Relaxed structures: SrGa2S2Se2

In SrGa2S2Se2, every Sr atom was replaced by Ca or Pb. Each began in the structure of SrGa2S2Se2, and the atoms and the lattice relaxed within its symmetry.

SrGa2S2Se2 (Cccm), relaxed in HSE12 (our DFT code):
{"group": "Cccm", "cell": {"a": 6.168, "b": 10.758, "c": 10.797}, "sites": [["Ga", "8l", 0.0062, 0.2643, 0.5], ["S", "8l", 0.2271, 0.0901, 0.5], ["Se", "8k", 0.25, 0.25, 0.1684], ["Sr", "4a", 0, 0, 0.25]]}

SrGa2S2Se2 (Cccm), relaxed in optB88-vdW (CP2K):
{"group": "Cccm", "cell": {"a": 6.249, "b": 10.703, "c": 10.837}, "sites": [["Ga", "8l", 0.0049, 0.2673, 0.5], ["S", "8l", 0.2243, 0.0861, 0.5], ["Se", "8k", 0.25, 0.25, 0.1722], ["Sr", "4a", 0, 0, 0.25]]}

CaGa2S2Se2 (Cccm), relaxed in PBEsol (our DFT code):
{"group": "Cccm", "cell": {"a": 6.115, "b": 10.17, "c": 10.322}, "sites": [["Ca", "4a", 0, 0, 0.25], ["Ga", "8l", 0.0055, 0.2684, 0.5], ["S", "8l", 0.2212, 0.0796, 0.5], ["Se", "8k", 0.25, 0.25, 0.1779]]}

CaGa2S2Se2 (Cccm), relaxed in r2SCAN (our DFT code):
{"group": "Cccm", "cell": {"a": 6.157, "b": 10.317, "c": 10.51}, "sites": [["Ca", "4a", 0, 0, 0.25], ["Ga", "8l", 0.0058, 0.267, 0.5], ["S", "8l", 0.2236, 0.083, 0.5], ["Se", "8k", 0.25, 0.25, 0.1736]]}

CaGa2S2Se2 (Cccm), relaxed in r2SCAN+rVV10 (our DFT code):
{"group": "Cccm", "cell": {"a": 6.135, "b": 10.224, "c": 10.42}, "sites": [["Ca", "4a", 0, 0, 0.25], ["Ga", "8l", 0.0057, 0.2673, 0.5], ["S", "8l", 0.2241, 0.0813, 0.5], ["Se", "8k", 0.25, 0.25, 0.1751]]}

CaGa2S2Se2 (Cccm), relaxed in HSE12 (our DFT code):
{"group": "Cccm", "cell": {"a": 6.155, "b": 10.335, "c": 10.5}, "sites": [["Ca", "4a", 0, 0, 0.25], ["Ga", "8l", 0.0059, 0.2674, 0.5], ["S", "8l", 0.2228, 0.084, 0.5], ["Se", "8k", 0.25, 0.25, 0.1732]]}

CaGa2S2Se2 (Cccm), relaxed in optB88-vdW (CP2K):
{"group": "Cccm", "cell": {"a": 6.24, "b": 10.28, "c": 10.538}, "sites": [["Ca", "4a", 0, 0, 0.25], ["Ga", "8l", 0.0041, 0.2712, 0.5], ["S", "8l", 0.219, 0.0802, 0.5], ["Se", "8k", 0.25, 0.25, 0.1772]]}

PbGa2S2Se2 (Cccm), relaxed in PBEsol (our DFT code):
{"group": "Cccm", "cell": {"a": 6.129, "b": 10.446, "c": 10.578}, "sites": [["Ga", "8l", 0.0058, 0.2653, 0.5], ["Pb", "4a", 0, 0, 0.25], ["S", "8l", 0.226, 0.0839, 0.5], ["Se", "8k", 0.25, 0.25, 0.1741]]}

PbGa2S2Se2 (Cccm), relaxed in r2SCAN (our DFT code):
{"group": "Cccm", "cell": {"a": 6.168, "b": 10.59, "c": 10.79}, "sites": [["Ga", "8l", 0.0062, 0.2643, 0.5], ["Pb", "4a", 0, 0, 0.25], ["S", "8l", 0.2278, 0.0871, 0.5], ["Se", "8k", 0.25, 0.25, 0.1696]]}

PbGa2S2Se2 (Cccm), relaxed in r2SCAN+rVV10 (our DFT code):
{"group": "Cccm", "cell": {"a": 6.144, "b": 10.492, "c": 10.684}, "sites": [["Ga", "8l", 0.0061, 0.2644, 0.5], ["Pb", "4a", 0, 0, 0.25], ["S", "8l", 0.2286, 0.0853, 0.5], ["Se", "8k", 0.25, 0.25, 0.1714]]}

PbGa2S2Se2 (Cccm), relaxed in HSE12 (our DFT code):
{"group": "Cccm", "cell": {"a": 6.166, "b": 10.588, "c": 10.759}, "sites": [["Ga", "8l", 0.0062, 0.2649, 0.5], ["Pb", "4a", 0, 0, 0.25], ["S", "8l", 0.2264, 0.0878, 0.5], ["Se", "8k", 0.25, 0.25, 0.1695]]}

PbGa2S2Se2 (Cccm), relaxed in optB88-vdW (CP2K):
{"group": "Cccm", "cell": {"a": 6.246, "b": 10.716, "c": 10.96}, "sites": [["Ga", "8l", 0.0051, 0.2661, 0.5], ["Pb", "4a", 0, 0, 0.25], ["S", "8l", 0.2261, 0.0863, 0.5], ["Se", "8k", 0.25, 0.25, 0.1711]]}

CaGa2S2Se2 (Cccm), held on the lattice of SrGa2S2Se2, relaxed in HSE06 (our DFT code):
{"group": "Cccm", "cell": {"a": 6.178, "b": 10.778, "c": 10.813}, "sites": [["Ca", "4a", 0, 0, 0.25], ["Ga", "8l", 0.0061, 0.2661, 0.5], ["S", "8l", 0.2219, 0.0894, 0.5], ["Se", "8k", 0.25, 0.25, 0.1696]]}

CaGa2S2Se2 (Cccm), held on the lattice of SrGa2S2Se2, relaxed in PBEsol (our DFT code):
{"group": "Cccm", "cell": {"a": 6.127, "b": 10.601, "c": 10.608}, "sites": [["Ca", "4a", 0, 0, 0.25], ["Ga", "8l", 0.0058, 0.267, 0.5], ["S", "8l", 0.2205, 0.0855, 0.5], ["Se", "8k", 0.25, 0.25, 0.1741]]}

CaGa2S2Se2 (Cccm), held on the lattice of SrGa2S2Se2, relaxed in r2SCAN (our DFT code):
{"group": "Cccm", "cell": {"a": 6.169, "b": 10.742, "c": 10.812}, "sites": [["Ca", "4a", 0, 0, 0.25], ["Ga", "8l", 0.0061, 0.2657, 0.5], ["S", "8l", 0.2232, 0.0885, 0.5], ["Se", "8k", 0.25, 0.25, 0.1698]]}

CaGa2S2Se2 (Cccm), held on the lattice of SrGa2S2Se2, relaxed in r2SCAN+rVV10 (our DFT code):
{"group": "Cccm", "cell": {"a": 6.146, "b": 10.638, "c": 10.711}, "sites": [["Ca", "4a", 0, 0, 0.25], ["Ga", "8l", 0.006, 0.2659, 0.5], ["S", "8l", 0.2235, 0.0867, 0.5], ["Se", "8k", 0.25, 0.25, 0.1714]]}

CaGa2S2Se2 (Cccm), held on the lattice of SrGa2S2Se2, relaxed in HSE12 (our DFT code):
{"group": "Cccm", "cell": {"a": 6.168, "b": 10.758, "c": 10.797}, "sites": [["Ca", "4a", 0, 0, 0.25], ["Ga", "8l", 0.0061, 0.2661, 0.5], ["S", "8l", 0.2223, 0.0896, 0.5], ["Se", "8k", 0.25, 0.25, 0.1693]]}

CaGa2S2Se2 (Cccm), held on the lattice of SrGa2S2Se2, relaxed in optB88-vdW (CP2K):
{"group": "Cccm", "cell": {"a": 6.249, "b": 10.704, "c": 10.836}, "sites": [["Ca", "4a", 0, 0, 0.25], ["Ga", "8l", 0.0045, 0.2687, 0.5], ["S", "8l", 0.2192, 0.0856, 0.5], ["Se", "8k", 0.25, 0.25, 0.1735]]}
